Relaxed surfaces of La3ThO6I (C2/m)

Miller indices refer to the conventional cell with roughly a = 32.3 Å, b = 4.0 Å, c = 13.8 Å, beta = 92.6°. A slab's termination, or an adsorbate's site, needn't be the most stable one. Unless it was free, the lattice is the bulk crystal's, which may come from another functional.

A (001) slab (4 I, 12 La, 24 O and 4 Th atoms), relaxed in r2SCAN:
44
Lattice="4.0763 0 0 2.0382 16.327 0 0 0 29.5727" pbc="T T F"
I 2.038 4.628 8.203
La 4.076 1.973 9.14
O 2.038 16.086 9.138
O 2.038 1.457 10.142
La 4.076 15.452 10.305
I 2.038 8.605 10.425
La 4.076 5.387 11.1
O 4.076 3.026 11.223
O 2.038 14.31 11.434
La 2.038 12.131 11.992
O 2.038 4.735 12.071
Th 2.038 2.342 12.426
O 4.076 16.241 12.532
O 4.076 11.288 12.676
O 4.076 6.492 13.054
La 4.076 8.848 13.225
O 4.076 1.604 13.6
Th 2.038 15.505 13.774
O 2.038 13.117 14
O 2.038 8.271 14.193
La 2.038 5.764 14.309
O 2.038 3.241 14.606
O 4.076 14.89 14.966
La 4.076 12.367 15.263
O 4.076 9.86 15.38
O 4.076 5.014 15.573
Th 4.076 2.626 15.799
O 4.076 0.2 15.973
La 2.038 9.283 16.348
O 2.038 11.639 16.519
O 2.038 6.843 16.897
O 2.038 1.89 17.04
Th 4.076 15.789 17.147
O 4.076 13.396 17.502
La 4.076 6 17.581
O 4.076 3.821 18.139
O 2.038 15.105 18.35
La 2.038 12.744 18.472
I 4.076 9.526 19.147
La 2.038 2.679 19.268
O 2.038 0.347 19.431
O 4.076 2.045 20.435
La 2.038 16.158 20.432
I 4.076 13.503 21.37

A (100) slab (4 I, 12 La, 24 O and 4 Th atoms), relaxed in r2SCAN with the first 21 atoms held:
44
Lattice="4.0763 0 0 0 13.7049 0 0 0 30.3295" pbc="T T F"
I 2.038 4.846 12.591
O 0 12.639 12.629
O 2.038 9.073 12.679
O 0 1.279 14.088
O 0 8.139 14.315
O 2.038 11.494 14.334
La 2.038 2.315 15.145
Th 2.038 9.274 15.105
Th 0 12.643 15.052
La 0 5.944 15.323
O 0 3.613 15.752
O 2.038 0.098 15.88
O 2.038 6.948 15.928
O 0 10.405 15.925
O 2.038 2.459 17.5
O 2.038 9.309 17.548
O 0 12.707 17.503
O 0 5.794 17.677
La 0 3.462 18.105
Th 2.038 0.133 18.324
La 2.038 7.091 18.284
O 0 12.748 7.886
La 2.038 13.665 8.501
La 0 10.546 8.736
I 0 2.66 8.778
I 2.038 7.734 9.008
O 2.038 11.45 9.315
O 2.038 0.271 10.902
O 0 10.248 10.978
La 0 1.03 11.8
La 2.038 11.452 11.842
La 0 8.192 11.965
Th 0 10.469 18.375
O 0 1.256 19.109
O 2.038 11.636 19.107
O 0 8.129 19.352
O 2.038 0.328 20.742
O 0 10.549 20.722
I 2.038 4.431 20.941
La 0 1.111 21.452
La 0 8.512 21.637
La 2.038 11.673 21.586
O 2.038 9.23 22.334
O 0 12.875 22.39

A (312) slab (16 I, 48 La, 96 O and 16 Th atoms), relaxed in r2SCAN with the first 88 atoms held:
176
Lattice="15.9465 0 0 2.2025 17.2947 0 0 0 27.4132" pbc="T T F"
O 4.371 0.607 11.12
O 6.599 3.877 11.175
O 8.66 7.382 11.207
O 4.553 7.453 11.156
O 14.765 10.696 11.208
O 10.702 10.833 11.209
O 2.727 10.878 11.224
O 6.74 10.87 11.237
O 8.824 14.235 11.235
O 12.749 14.265 11.207
O 8.764 0.424 11.312
O 4.782 14.478 11.287
I 11.976 2.59 11.594
I 16.621 15.912 11.721
La 14.635 12.939 11.926
La 8.504 2.685 11.953
La 6.572 6.245 12.001
La 10.469 6.262 11.951
Th 8.663 9.664 12.022
La 12.608 9.759 12.03
Th 10.732 13.128 12.046
La 12.703 16.49 11.971
La 2.755 6.341 12.143
Th 4.726 9.703 12.067
La 2.85 13.072 12.083
Th 6.795 13.168 12.091
La 8.886 16.587 12.112
La 4.751 2.852 12.16
La 16.769 9.893 12.188
La 4.988 16.57 12.162
I 14.783 6.92 12.392
I 1.28 2.947 12.519
O 4.491 5.113 12.801
O 10.675 8.354 12.826
O 6.657 1.66 12.939
O 2.708 8.567 12.906
O 6.634 8.597 12.878
O 4.756 11.999 12.904
O 8.718 11.962 12.876
O 12.731 11.953 12.889
O 16.639 12.135 12.905
O 6.798 15.45 12.906
O 8.884 4.93 12.993
O 10.905 15.379 12.957
O 4.489 16.726 14.42
O 4.515 2.701 14.475
O 6.576 6.206 14.507
O 2.469 6.277 14.456
O 12.681 9.521 14.509
O 4.656 9.694 14.537
O 8.618 9.657 14.509
O 16.589 9.703 14.524
O 6.74 13.059 14.535
O 10.665 13.089 14.507
O 2.698 13.302 14.587
O 8.883 16.543 14.612
I 9.892 1.414 14.894
I 14.537 14.736 15.022
La 12.551 11.763 15.226
La 6.42 1.51 15.253
La 4.488 5.069 15.302
La 8.385 5.086 15.251
Th 6.579 8.488 15.322
La 10.524 8.584 15.33
Th 8.648 11.953 15.346
La 10.619 15.315 15.271
La 0.671 5.166 15.443
Th 2.642 8.528 15.367
La 16.713 11.897 15.383
Th 4.711 11.992 15.391
La 6.802 15.411 15.412
La 2.667 1.676 15.46
La 14.685 8.717 15.488
La 2.904 15.394 15.462
I 12.699 5.744 15.692
I 15.142 1.772 15.819
O 2.407 3.937 16.101
O 8.591 7.178 16.126
O 4.573 0.484 16.239
O 4.55 7.421 16.178
O 16.571 7.391 16.206
O 2.672 10.823 16.205
O 6.634 10.786 16.176
O 10.647 10.778 16.19
O 14.555 10.96 16.205
O 4.714 14.274 16.206
O 6.8 3.754 16.293
O 8.821 14.203 16.257
I 13.265 4.848 6.687
O 10.6 8.687 7.842
O 10.806 1.55 7.911
O 8.803 5.102 7.894
O 14.672 15.364 7.861
O 6.715 8.731 7.984
O 16.657 11.822 7.986
O 4.879 12.077 8.026
I 2.762 16.782 8
O 8.787 12.03 8.084
O 12.669 11.985 8.106
O 10.856 15.347 8.107
O 6.641 1.687 8.212
O 6.837 15.48 8.186
La 12.312 7.503 8.434
La 12.418 0.239 8.5
La 10.558 3.88 8.485
La 16.592 14.016 8.471
La 8.596 7.444 8.73
La 4.914 0.395 8.805
La 6.961 3.973 8.811
La 4.909 7.604 8.847
Th 10.65 10.87 8.839
La 14.591 10.935 8.824
La 2.896 11.144 8.835
Th 12.71 14.274 8.836
La 8.664 0.455 8.868
Th 6.786 10.897 8.861
La 4.939 14.207 8.852
Th 8.818 14.324 8.907
I 3.504 4.204 8.984
I 1.151 8.136 9.024
O 6.591 6.282 9.454
O 12.714 9.427 9.562
O 4.759 9.774 9.636
O 14.786 13.135 9.623
O 2.645 13.321 9.574
O 8.873 2.895 9.671
O 11.016 6.153 9.668
O 8.724 9.765 9.685
O 6.825 13.146 9.738
O 10.759 13.119 9.694
O 8.88 16.562 9.679
O 12.992 16.565 9.685
O 2.299 1.466 17.742
O 4.494 5.094 17.735
O 16.328 5.091 17.728
O 2.615 8.537 17.719
O 6.549 8.51 17.675
O 4.65 11.891 17.728
O 2.358 15.503 17.745
O 10.728 8.335 17.839
O 14.535 8.521 17.79
O 8.615 11.882 17.777
O 16.606 12.229 17.851
O 6.783 15.374 17.959
I 7.667 0.157 18.429
I 12.223 13.52 18.389
La 2.507 3.907 18.546
Th 4.556 7.332 18.506
La 4.21 0.388 18.602
La 6.257 3.966 18.608
La 8.435 7.449 18.561
Th 16.61 7.382 18.578
La 10.478 10.512 18.578
La 14.729 10.721 18.589
Th 2.724 10.786 18.574
Th 6.588 10.759 18.552
La 8.465 14.052 18.566
La 4.778 14.212 18.684
La 0.613 0.481 18.929
La 14.7 4.123 18.913
La 12.728 7.64 18.942
La 17.009 14.153 18.979
O 4.53 2.674 19.201
O 6.536 6.176 19.227
O 2.517 6.309 19.306
O 4.587 9.626 19.329
O 16.651 9.671 19.307
I 10.611 4.874 19.413
O 8.495 9.579 19.387
O 12.663 9.834 19.427
O 6.659 12.925 19.429
O 0.366 2.811 19.503
O 4.571 16.554 19.52
O 14.649 6.293 19.552
O 2.774 12.969 19.571
I 16.055 16.808 20.726

A (311) slab (12 I, 36 La, 72 O and 12 Th atoms), relaxed in r2SCAN with the first 50 atoms held:
132
Lattice="14.2983 0 0 0.7132 17.4198 0 0 0 27.3005" pbc="T T F"
O 7.914 5.32 11.561
I 3.077 15.757 11.7
O 7.628 12.202 11.802
La 3.822 9.769 11.944
I 4.914 2.887 11.959
O 13.638 13.786 12.039
O 5.926 8.605 12.172
I 13.937 2.084 12.252
La 1.443 12.621 12.267
O 11.935 10.189 12.409
I 2.189 6.633 12.511
O 11.65 17.07 12.65
La 14.061 9.277 12.74
O 3.678 11.985 12.737
O 10.239 6.574 12.775
La 13.586 15.991 12.857
O 9.841 13.415 12.964
O 8.521 2.904 13.113
La 12.257 5.608 13.051
O 8.098 9.882 13.346
Th 11.969 12.47 13.284
La 10.646 1.875 13.4
O 7.331 16.873 13.476
Th 10.243 8.839 13.634
O 14.199 11.465 13.612
O 6.24 6.289 13.669
O 12.487 7.701 13.917
O 5.915 13.306 13.948
La 9.91 15.754 13.872
La 8.492 5.253 13.993
Th 8.159 12.168 14.231
O 12.162 14.719 14.196
O 4.203 9.542 14.253
O 11.071 4.134 14.39
La 7.042 1.713 14.466
O 10.304 11.125 14.519
Th 6.432 8.537 14.581
O 9.167 0.683 14.752
La 6.145 15.399 14.814
O 8.561 7.593 14.901
La 4.816 5.016 15.008
O 0.426 9.022 15.128
La 4.341 11.73 15.125
O 8.163 14.434 15.09
O 6.752 3.937 15.215
I 1.915 14.374 15.354
O 6.466 10.818 15.456
I 3.751 1.504 15.614
La 2.66 8.386 15.598
O 12.476 12.402 15.693
I 13.939 4.397 7.29
O 2.538 11.719 7.855
La 4.668 11.276 8.294
O 14.672 15.181 8.36
La 2.327 13.921 8.526
I 3.299 8.187 8.742
O 11.962 0.994 8.886
O 12.987 11.553 8.938
O 11.237 8.065 9.06
O 4.464 13.242 9.142
La 13.12 7.027 9.223
La 0.761 10.613 9.201
La 14.471 17.317 9.157
O 9.737 4.35 9.444
O 10.97 14.729 9.458
La 11.671 3.304 9.59
O 9.245 11.208 9.781
Th 12.994 13.823 9.756
O 0.991 12.861 9.955
O 7.525 7.776 10.11
Th 11.329 10.237 10.105
O 8.016 0.772 10.162
O 13.586 8.995 10.271
La 10.932 17.133 10.315
La 9.607 6.627 10.399
O 5.417 10.85 10.383
O 7.12 14.568 10.481
O 12.225 5.569 10.647
O 13.274 16.11 10.555
Th 9.271 13.546 10.709
La 8.271 3.055 10.782
Th 7.66 9.889 11.029
O 11.439 12.496 10.965
O 10.424 2.139 11.083
La 7.317 16.763 11.141
La 6.027 6.474 11.345
O 9.759 8.969 11.314
O 1.568 10.419 11.392
La 5.522 13.132 11.443
O 9.344 15.761 11.503
O 4.789 7.222 15.773
O 10.748 8.845 15.909
I 12.732 0.56 16.052
I 0.5 5.142 16.077
La 14.522 11.196 16.058
O 9.101 5.256 16.312
La 12.834 7.937 16.356
O 2.561 10.617 16.365
O 10.49 15.695 16.358
O 8.647 12.057 16.493
La 12.352 14.514 16.603
O 7.257 1.456 16.739
La 11.108 4.3 16.772
O 6.971 8.559 16.858
Th 10.788 11.083 16.879
La 9.382 0.545 17.135
Th 9.106 7.479 17.17
O 12.896 10.064 17.217
O 6.12 15.416 17.15
O 5.027 4.909 17.281
O 11.276 6.518 17.423
O 4.814 11.985 17.529
La 8.769 14.381 17.499
La 7.457 3.913 17.56
O 9.682 2.834 17.683
O 3.206 8.279 17.837
Th 7.086 10.779 17.76
O 10.865 13.244 17.765
O 9.171 9.792 18.035
Th 5.366 7.219 18.161
La 5.961 0.367 18.278
O 7.483 6.282 18.31
O 8.6 16.677 18.4
La 3.394 10.365 18.571
La 5.216 13.979 18.61
O 7.132 12.981 18.763
O 5.486 9.548 18.942
O 5.853 2.616 18.993
La 4.091 3.937 19.087
I 1.106 12.802 19.108
O 4.521 5.881 19.756
I 4.493 16.598 20.552

A (110) slab (12 I, 36 La, 72 O and 12 Th atoms), relaxed in r2SCAN:
132
Lattice="13.7049 0 0 -1.0746 16.4186 0 0 0 28.798" pbc="T T F"
I 5.909 12.797 7.409
La 3.239 14.66 8.411
O 4.406 0.475 8.519
O 1.031 15.307 8.52
Th 2.161 1.308 8.869
O -0.027 1.987 8.882
O 2.296 3.596 8.908
I 3.586 8.247 8.983
La 0.01 4.534 9.143
O 0.03 7.02 9.135
O 11.344 5.476 9.311
La 11.647 7.793 9.25
O 11.02 10.113 9.468
La 1.823 11.093 9.597
La 9.194 11.185 9.814
O -0.128 12.011 9.763
O 2.362 13.227 10.113
O 9.067 13.423 10.083
La 7.069 14.603 10.138
O 4.639 14.94 10.231
Th -0.041 14.305 10.333
O 11.557 15.214 10.441
La 5.622 0.861 10.486
O 7.863 0.359 10.613
O 1.206 0.331 10.685
O 3.418 1.903 10.729
Th 12.609 1.171 10.78
O 10.438 2.047 10.94
La 3.289 4.227 10.851
O 12.678 3.583 10.991
La 10.482 4.306 10.976
O 1.291 5.182 11.02
La 1.009 7.516 11.153
I 8.732 7.836 11.205
O 12.473 8.289 11.322
O 1.326 10.02 11.48
La 12.415 10.776 11.646
I 6.029 11.613 11.822
O 10.114 11.578 11.834
O 12.519 13.235 12.112
Th 10.309 14.063 12.112
La 3.405 14.069 12.239
O 1.164 14.796 12.32
O 8.012 14.857 12.269
O 4.606 0.023 12.486
O 11.442 0.028 12.619
La 9.226 0.818 12.556
I 6.669 3.43 12.63
Th 2.315 0.879 12.707
O 0.046 1.661 12.773
O 2.478 3.315 12.894
La 0.131 4.167 13.059
O 11.16 5 13.156
O 0.146 6.677 13.262
I 3.833 7.042 13.259
La 11.614 7.391 13.368
O 11.261 9.705 13.626
La 2.046 10.514 13.699
La 9.249 10.621 13.812
O -0.034 11.288 13.81
O 2.372 12.724 14.025
O 9.182 12.96 14.062
Th 0.001 13.732 14.172
La 7.013 14.024 14.217
O 4.699 14.445 14.262
O 11.477 14.59 14.301
O 0.079 16.223 14.497
O 6.857 16.369 14.536
La 5.618 0.371 14.581
Th 12.629 0.663 14.626
O 3.449 1.435 14.736
O 10.259 1.671 14.773
O 12.665 3.107 14.988
La 3.382 3.773 14.986
La 10.585 3.88 15.099
O 1.37 4.689 15.172
La 1.016 7.003 15.43
I 8.797 7.352 15.54
O 12.485 7.717 15.536
O 1.47 9.394 15.642
La 12.499 10.227 15.739
O 10.152 11.079 15.904
O 12.584 12.733 16.025
Th 10.315 13.515 16.091
I 5.961 10.964 16.168
La 3.404 13.577 16.242
O 1.188 14.367 16.179
O 8.024 14.371 16.312
O 3.544 15.956 16.529
O 10.392 16.018 16.478
La 9.225 0.326 16.559
Th 2.321 0.332 16.686
O 0.111 1.159 16.686
O 2.516 2.816 16.964
I 6.602 2.781 16.976
La 0.215 3.619 17.152
O 11.304 4.375 17.318
O 0.157 6.105 17.476
I 3.899 6.559 17.593
La 11.622 6.878 17.645
O 11.339 9.213 17.778
La 2.148 10.088 17.822
O -0.048 10.811 17.807
La 9.342 10.168 17.947
O 2.192 12.348 17.858
Th 0.022 13.223 18.018
O 9.212 12.491 18.069
O 11.424 14.063 18.113
O 4.767 14.036 18.185
La 7.009 13.534 18.312
O -0.001 15.6 18.357
Th 12.672 0.09 18.466
O 6.917 15.873 18.567
O 3.563 0.972 18.715
O 10.268 1.168 18.685
La 4.486 16.21 18.66
O 12.758 2.384 19.035
La 3.436 3.21 18.984
La 10.807 3.302 19.201
O 1.611 4.282 19.33
La 0.983 6.601 19.548
O 1.286 8.918 19.487
O 12.6 7.374 19.663
La 12.621 9.86 19.655
I 9.045 6.147 19.815
O 10.334 10.799 19.89
O 12.657 12.408 19.916
Th 10.469 13.087 19.929
O 8.224 13.919 20.279
O 10.525 15.506 20.278
La 8.316 16.153 20.387
I 6.722 1.597 21.389

A (311) slab (12 I, 36 La, 72 O and 12 Th atoms), relaxed in r2SCAN with the first 50 atoms held:
132
Lattice="14.2983 0 0 0.7132 17.4198 0 0 0 27.3005" pbc="T T F"
O 9.412 12.755 11.608
I 3.125 6.234 11.687
La 4.93 16.771 11.702
O 1.124 14.338 11.845
I 5.675 10.783 11.946
O 14.423 3.8 12.085
O 13.725 10.723 12.21
La 3.249 13.427 12.176
O 7.164 16.135 12.172
La 2.061 2.721 12.292
O 12.614 0.145 12.4
O 12.008 7.054 12.549
La 1.445 9.758 12.487
Th 1.157 16.62 12.719
La 14.133 6.024 12.835
O 11.584 14.032 12.782
O 10.104 3.603 12.911
O 3.387 15.615 13.048
O 9.726 10.438 13.104
Th 13.729 12.989 13.069
La 12.683 2.484 13.307
O 8.688 0.036 13.384
La 11.978 9.403 13.428
O 1.675 11.851 13.352
O 0.637 1.449 13.632
O 7.689 13.692 13.688
Th 11.645 16.318 13.667
O 14.557 8.284 13.825
La 10.528 5.863 13.901
Th 9.919 12.687 14.017
O 13.791 15.275 13.954
La 8.918 2.129 14.249
O 12.653 4.833 14.187
O 12.047 11.742 14.336
La 8.302 9.166 14.443
O 10.936 1.163 14.525
O 3.912 13.172 14.564
La 7.827 15.88 14.56
O 10.238 8.087 14.651
I 4.688 1.104 14.789
O 9.953 14.968 14.891
I 7.238 5.653 15.049
La 6.147 12.536 15.033
O 1.664 16.552 15.128
I 1.963 4.85 15.341
O 8.25 11.371 15.262
La 3.767 15.388 15.356
O 14.26 12.955 15.499
I 4.513 9.4 15.6
O 13.261 2.417 15.739
I 5.219 11.978 7.081
O 2.422 1.845 7.575
La 2.905 3.744 8.323
O 1.202 5.19 8.293
O 2.085 15.592 8.35
O 14.7 12.198 8.503
La 2.328 11.264 8.672
La 4.154 14.785 8.694
O 13.318 8.477 8.893
O 13.684 1.452 8.969
Th 1.505 0.507 9.142
La 0.933 7.348 9.113
O 12.69 15.368 9.258
O 10.996 11.899 9.529
O 4.358 16.85 9.453
O 11.516 4.914 9.601
Th 14.763 14.397 9.55
La 13.741 3.796 9.741
La 13.087 10.789 9.806
O 2.726 13.15 9.779
O 9.873 1.246 9.908
O 1.793 2.817 10.011
Th 12.057 0.265 10.139
O 1.553 9.69 10.1
O 8.952 15.08 10.074
La 11.794 7.189 10.167
Th 11.083 14.078 10.434
O 14.893 16.597 10.424
La 10.087 3.462 10.538
O 13.936 6.273 10.527
La 9.538 10.621 10.744
I 6.019 2.462 10.836
O 13.221 13.097 10.792
O 11.4 9.456 10.927
O 5.056 14.492 10.882
La 9.038 17.227 10.948
O 12.088 2.494 10.954
I 8.442 7.171 11.139
La 7.365 13.979 11.32
O 11.119 16.308 11.365
O 2.089 0.504 11.495
O 12.543 9.401 15.777
La 2.063 12.026 15.9
O 6.036 14.73 15.874
O 12.119 16.175 15.963
La 0.841 1.308 16.072
O 10.734 5.619 16.204
La 14.561 8.375 16.184
O 10.444 12.658 16.315
Th 14.237 15.275 16.273
O 8.861 2.156 16.602
La 12.938 4.633 16.615
Th 12.612 11.609 16.601
O 8.588 9.047 16.728
O 0.465 10.588 16.832
La 11.585 1.11 16.935
O 2.183 14.303 16.925
La 10.954 8.003 16.988
O 8.293 16.153 17.006
O 13.131 6.982 17.124
Th 10.563 14.923 17.199
O 14.328 17.336 17.183
O 6.587 12.294 17.334
O 12.631 13.936 17.517
Th 8.891 11.332 17.551
La 9.449 4.444 17.663
O 11.324 3.354 17.784
O 10.915 10.432 17.836
La 8.032 0.711 18.069
La 6.833 14.542 18.092
La 7.412 7.852 18.172
O 3.137 11.931 18.167
O 10.635 17.085 18.222
O 9.203 6.765 18.407
O 8.903 13.596 18.355
I 4.365 16.931 18.525
La 5.265 11.244 18.797
I 0.732 3.137 18.902
O 7.24 10.002 18.945
La 2.946 13.909 19.02
O 5.072 13.434 19.456
I 7.221 3.35 19.965

A (310) slab (12 I, 36 La, 72 O and 12 Th atoms), relaxed in r2SCAN with the first 66 atoms held:
132
Lattice="13.7049 0 0 -1.0746 17.4012 0 0 0 29.9867" pbc="T T F"
O 9.202 16.995 12.1
La 11.59 5.584 12.171
O 12.569 11.592 12.249
Th 10.348 12.313 12.52
La 3.39 12.351 12.534
O 12.622 0.96 12.612
La 3.363 1.584 12.846
O 1.172 13.04 12.792
O 8.022 13.085 12.809
La 10.516 1.714 12.895
O 11.287 7.78 12.995
O 1.343 2.46 13.175
La 2.114 8.525 13.275
La 9.268 8.656 13.324
O 3.533 14.556 13.361
O 10.384 14.601 13.378
O 0.008 9.279 13.558
La 8.166 15.29 13.637
Th 1.208 15.327 13.651
O 12.692 16.048 13.921
La 1.04 4.656 14
O 2.354 10.645 14.071
I 8.764 5.065 14.153
O 9.213 10.858 14.15
O 12.528 5.462 14.302
Th 0.012 11.548 14.409
O 2.483 0.197 14.503
I 6.71 0.279 14.534
La 7.019 11.802 14.505
O 4.688 12.203 14.655
O 11.479 12.365 14.716
La 0.134 0.997 14.803
O 1.482 6.962 14.865
O 11.148 1.845 15.122
La 12.497 7.811 15.184
O 0.077 13.843 15.271
O 6.868 14.005 15.331
I 5.921 8.528 15.453
O 10.147 8.61 15.484
La 4.537 14.406 15.482
Th 11.543 14.66 15.577
O 0.103 3.345 15.684
I 3.867 3.742 15.834
O 2.342 15.35 15.836
O 9.202 15.563 15.916
La 11.59 4.151 15.987
O 12.569 10.16 16.065
Th 10.348 10.881 16.336
La 3.39 10.919 16.35
O 11.547 16.929 16.429
O 1.172 11.608 16.609
O 8.022 11.652 16.625
La 3.363 0.151 16.663
La 10.516 0.282 16.712
O 11.287 6.347 16.811
O 1.343 1.027 16.992
La 2.114 7.093 17.091
La 9.268 7.224 17.14
O 3.533 13.124 17.178
O 10.384 13.169 17.194
O 0.008 7.847 17.374
Th 1.208 13.895 17.467
La 8.166 13.857 17.453
O 12.692 14.616 17.738
La 1.04 3.223 17.816
O 2.354 9.213 17.887
I 2.224 7.447 7.271
I 6.164 13.188 7.463
O 2.365 0.692 8.152
La 2.727 2.697 8.678
La 3.173 13.789 8.902
O 0.99 14.374 9.143
O 0.937 3.82 9.265
La 1.751 9.966 9.393
O 3.336 15.864 9.623
O -0.197 10.788 9.729
Th 1.063 16.712 9.905
La 0.779 6.068 10.031
O 0.007 0.016 10.319
O 2.309 12.026 10.271
O 12.512 6.976 10.485
O 2.551 1.669 10.684
Th -0.091 13.01 10.713
La 6.87 13.378 10.696
O 4.649 13.609 10.816
O 1.423 8.476 11.014
O 11.384 13.73 10.954
La -0.011 2.438 11.097
La 12.428 9.244 11.407
O 11.445 3.302 11.616
I 5.891 10.12 11.551
O 0.019 15.219 11.577
La 4.465 15.876 11.608
I 3.77 5.24 11.705
O 10.205 10.124 11.735
O 6.708 15.273 11.651
O 0.162 4.887 11.875
Th 11.484 16.129 11.853
O 2.302 16.803 12.053
O 9.254 9.405 17.934
O 12.468 3.92 18.112
Th 0.072 10.08 18.134
I 8.86 3.567 18.282
O 4.847 10.935 18.336
O 1.351 16.084 18.252
O 1.186 5.505 18.371
La 7.091 10.333 18.379
O 11.536 10.989 18.41
I 5.665 16.089 18.436
La -0.872 16.964 18.58
La 12.641 6.369 18.89
O 11.207 0.331 18.973
O 0.171 12.479 19.032
O 6.907 12.599 19.171
O 10.08 7.139 19.303
La 4.686 12.831 19.291
Th 11.647 13.199 19.273
O 0.119 1.831 19.501
O 12.623 8.791 19.668
O 9.247 14.183 19.716
La 11.851 2.739 19.956
Th 10.493 9.496 20.081
O 11.753 15.421 20.257
O 8.22 10.344 20.364
La 9.804 16.242 20.594
O 11.694 4.987 20.721
O 10.566 11.834 20.844
La 8.382 12.42 21.084
La 9.903 6.111 21.309
O 10.265 8.116 21.835
I 5.392 13.02 22.524
I 10.406 1.36 22.716
